Relaxed surfaces of MgHf4N5 (I4/m)

Miller indices refer to the conventional cell with roughly a = 7.1 Å, c = 4.5 Å. A slab's termination, or an adsorbate's site, needn't be the most stable one. Unless it was free, the lattice is the bulk crystal's, which may come from another functional.

A (001) slab with F added as an adsorbate (FHf16Mg4N20), relaxed in RPBE with the first 20 atoms held:
41
Lattice="7.1975 0 0 0 7.1975 0 0 0 21.7949" pbc="T T F"
N 5.014 0.712 6.225
N 0.712 2.184 6.225
N 3.599 3.599 6.193
N 6.485 5.014 6.225
N 2.184 6.485 6.225
Mg 0 0 6.266
Hf 2.845 1.435 6.37
Hf 5.762 2.845 6.37
Hf 1.435 4.353 6.37
Hf 4.353 5.762 6.37
N 0 0 8.538
N 2.903 1.469 8.453
N 5.729 2.903 8.453
Mg 3.599 3.599 8.509
N 1.469 4.295 8.453
N 4.295 5.729 8.453
Hf 5.075 0.725 8.573
Hf 0.725 2.122 8.573
Hf 6.472 5.075 8.573
Hf 2.122 6.472 8.573
Hf 2.842 1.482 10.726
Hf 5.768 2.858 10.731
Hf 1.462 4.314 10.733
Hf 4.324 5.724 10.723
Mg 0.015 0.036 10.821
N 3.598 3.599 10.759
N 6.495 5.061 10.848
N 5.059 0.701 10.855
N 0.706 2.15 10.875
N 2.137 6.498 10.859
Hf 5.038 0.758 12.935
Hf 6.444 5.045 12.933
Hf 2.162 6.448 12.938
N 2.903 1.411 13.037
N 5.772 2.891 13.033
Mg 3.612 3.599 13.032
N 1.414 4.335 13.032
N 4.311 5.788 13.056
N 7.192 7.174 13.077
Hf 0.765 2.183 13.228
F 0.756 2.161 15.202
